Relaxed structures from a DFT study of BBr adsorbed on W(110)

They can include metastable forms and reference structures, such as a clean host or a free molecule. Learned potentials proposed many of the starting structures, and made any amorphous part.

A slab (BBrW64), relaxed in rev-vdW-DF2 with the first 32 atoms held:
66
Lattice="10.9878 0 0 -3.6626 10.3594 0 0 0 22.5" pbc="T T F"
W 0 0 6
W 2.747 0 6
W 5.494 0 6
W 8.241 0 6
W -0.916 2.59 6
W 1.831 2.59 6
W 4.578 2.59 6
W 7.325 2.59 6
W -1.831 5.18 6
W 0.916 5.18 6
W 3.663 5.18 6
W 6.41 5.18 6
W -2.747 7.769 6
W 0 7.769 6
W 2.747 7.769 6
W 5.494 7.769 6
W 0.916 1.295 8.243
W 3.663 1.295 8.243
W 6.41 1.295 8.243
W 9.156 1.295 8.243
W 0 3.885 8.243
W 2.747 3.885 8.243
W 5.494 3.885 8.243
W 8.241 3.885 8.243
W -0.916 6.475 8.243
W 1.831 6.475 8.243
W 4.578 6.475 8.243
W 7.325 6.475 8.243
W -1.831 9.064 8.243
W 0.916 9.064 8.243
W 3.663 9.064 8.243
W 6.41 9.064 8.243
W 5.483 0.007 10.498
W 8.227 0.01 10.493
W 10.977 0.001 10.489
W -0.913 2.589 10.489
W 1.841 2.582 10.498
W 4.577 2.588 10.481
W 7.322 2.597 10.501
W -1.822 5.176 10.49
W 0.93 5.17 10.494
W 3.67 5.179 10.501
W 6.427 5.205 10.451
W -2.743 7.776 10.494
W 0.004 7.76 10.489
W 2.746 7.772 10.489
W 5.487 7.778 10.49
W -0.928 10.342 10.476
W 0.877 1.286 12.649
W 7.321 6.469 12.642
W -1.849 9.039 12.642
W 0.92 9.025 12.649
W 3.611 1.222 12.688
W 6.383 1.331 12.7
W 9.137 1.3 12.658
W 0.032 3.879 12.659
W 2.79 3.872 12.7
W 5.536 3.945 12.684
W 8.264 3.885 12.658
W -0.912 6.46 12.657
W 1.842 6.457 12.658
W 4.571 6.496 12.658
W 3.647 9.092 12.659
W 6.395 9.063 12.657
B 4.609 2.631 14.056
Br 3.859 1.568 15.553

A slab (BBrW64), relaxed in rev-vdW-DF2 with the first 32 atoms held:
66
Lattice="10.9878 0 0 -3.6626 10.3594 0 0 0 22.5" pbc="T T F"
W 0 0 6
W 2.747 0 6
W 5.494 0 6
W 8.241 0 6
W -0.916 2.59 6
W 1.831 2.59 6
W 4.578 2.59 6
W 7.325 2.59 6
W -1.831 5.18 6
W 0.916 5.18 6
W 3.663 5.18 6
W 6.41 5.18 6
W -2.747 7.769 6
W 0 7.769 6
W 2.747 7.769 6
W 5.494 7.769 6
W 0.916 1.295 8.243
W 3.663 1.295 8.243
W 6.41 1.295 8.243
W 9.156 1.295 8.243
W 0 3.885 8.243
W 2.747 3.885 8.243
W 5.494 3.885 8.243
W 8.241 3.885 8.243
W -0.916 6.475 8.243
W 1.831 6.475 8.243
W 4.578 6.475 8.243
W 7.325 6.475 8.243
W -1.831 9.064 8.243
W 0.916 9.064 8.243
W 3.663 9.064 8.243
W 6.41 9.064 8.243
W 0 0 10.484
W 2.745 0.004 10.496
W 5.494 0 10.491
W -0.911 2.589 10.496
W 1.844 2.608 10.461
W 4.587 2.588 10.488
W 7.338 2.58 10.496
W -1.831 5.18 10.491
W 0.911 5.188 10.489
W 3.663 5.18 10.49
W 6.414 5.172 10.488
W -0.013 7.779 10.496
W 2.738 7.771 10.489
W 5.481 7.752 10.461
W 8.236 7.77 10.496
W 4.581 10.355 10.497
W 2.745 3.882 12.639
W 4.58 6.476 12.639
W 3.687 1.292 12.657
W 6.435 1.291 12.656
W 9.206 1.259 12.718
W 0.961 1.359 12.656
W -0.01 3.906 12.657
W 5.499 3.881 12.655
W 8.252 3.862 12.656
W -0.927 6.497 12.656
W 1.826 6.478 12.656
W 7.335 6.452 12.657
W 6.364 8.999 12.657
W -1.881 9.099 12.717
W 0.89 9.068 12.656
W 3.638 9.067 12.657
B 10.986 0 14.088
Br 0.002 -0.001 16.031

A slab (BBrW64), relaxed in rev-vdW-DF2 with the first 32 atoms held:
66
Lattice="10.9878 0 0 -3.6626 10.3594 0 0 0 22.5" pbc="T T F"
W 0 0 6
W 2.747 0 6
W 5.494 0 6
W 8.241 0 6
W -0.916 2.59 6
W 1.831 2.59 6
W 4.578 2.59 6
W 7.325 2.59 6
W -1.831 5.18 6
W 0.916 5.18 6
W 3.663 5.18 6
W 6.41 5.18 6
W -2.747 7.769 6
W 0 7.769 6
W 2.747 7.769 6
W 5.494 7.769 6
W 0.916 1.295 8.243
W 3.663 1.295 8.243
W 6.41 1.295 8.243
W 9.156 1.295 8.243
W 0 3.885 8.243
W 2.747 3.885 8.243
W 5.494 3.885 8.243
W 8.241 3.885 8.243
W -0.916 6.475 8.243
W 1.831 6.475 8.243
W 4.578 6.475 8.243
W 7.325 6.475 8.243
W -1.831 9.064 8.243
W 0.916 9.064 8.243
W 3.663 9.064 8.243
W 6.41 9.064 8.243
W 2.744 0.007 10.5
W 5.497 -0.001 10.489
W -0.908 2.589 10.5
W 1.849 2.615 10.451
W 4.588 2.586 10.489
W 7.339 2.58 10.493
W -1.833 5.182 10.489
W 0.909 5.187 10.489
W 3.667 5.186 10.494
W 6.414 5.169 10.489
W -0.014 7.779 10.493
W 2.736 7.77 10.489
W 5.482 7.753 10.476
W 8.23 7.776 10.497
W 4.588 10.352 10.497
W 7.324 10.358 10.481
W 2.742 3.878 12.641
W 4.561 6.45 12.642
W 7.33 6.435 12.648
W 3.623 9.056 12.648
W 3.685 1.294 12.658
W 6.441 1.289 12.658
W 9.2 1.282 12.7
W 0.958 1.354 12.684
W -0.008 3.907 12.658
W 5.497 3.87 12.657
W 8.252 3.868 12.658
W -0.931 6.502 12.658
W 1.816 6.473 12.657
W 6.357 8.991 12.687
W -1.858 9.1 12.7
W 0.896 9.069 12.658
B 0.025 0.043 14.056
Br 6.617 9.335 15.557

A slab (BBrW64), relaxed in rev-vdW-DF2 with the first 32 atoms held:
66
Lattice="10.9878 0 0 -3.6626 10.3594 0 0 0 22.5" pbc="T T F"
W 0 0 6
W 2.747 0 6
W 5.494 0 6
W 8.241 0 6
W -0.916 2.59 6
W 1.831 2.59 6
W 4.578 2.59 6
W 7.325 2.59 6
W -1.831 5.18 6
W 0.916 5.18 6
W 3.663 5.18 6
W 6.41 5.18 6
W -2.747 7.769 6
W 0 7.769 6
W 2.747 7.769 6
W 5.494 7.769 6
W 0.916 1.295 8.243
W 3.663 1.295 8.243
W 6.41 1.295 8.243
W 9.156 1.295 8.243
W 0 3.885 8.243
W 2.747 3.885 8.243
W 5.494 3.885 8.243
W 8.241 3.885 8.243
W -0.916 6.475 8.243
W 1.831 6.475 8.243
W 4.578 6.475 8.243
W 7.325 6.475 8.243
W -1.831 9.064 8.243
W 0.916 9.064 8.243
W 3.663 9.064 8.243
W 6.41 9.064 8.243
W 0.935 5.207 10.45
W 4.559 10.332 10.45
W 2.727 0.014 10.501
W 5.482 0.002 10.49
W 10.981 0.002 10.5
W 1.827 2.595 10.5
W 4.577 2.591 10.492
W 7.329 2.582 10.498
W 10.069 2.592 10.482
W -1.823 5.178 10.498
W 3.677 5.178 10.487
W 6.432 5.164 10.504
W -0.006 7.78 10.49
W 2.748 7.769 10.491
W 5.5 7.757 10.487
W 8.239 7.77 10.492
W 9.095 1.196 12.627
W 0.072 3.975 12.627
W 1.837 6.483 12.64
W 3.657 9.057 12.64
W 0.854 1.339 12.747
W 3.625 1.301 12.661
W 6.382 1.282 12.651
W 2.787 3.887 12.66
W 5.509 3.876 12.66
W -0.913 6.505 12.651
W 4.586 6.469 12.658
W 7.339 6.463 12.661
W 6.421 9.026 12.66
W -1.85 9.098 12.661
W 0.907 9.07 12.661
W 8.278 3.859 12.765
B 10.019 2.628 13.975
Br 8.941 3.389 15.513
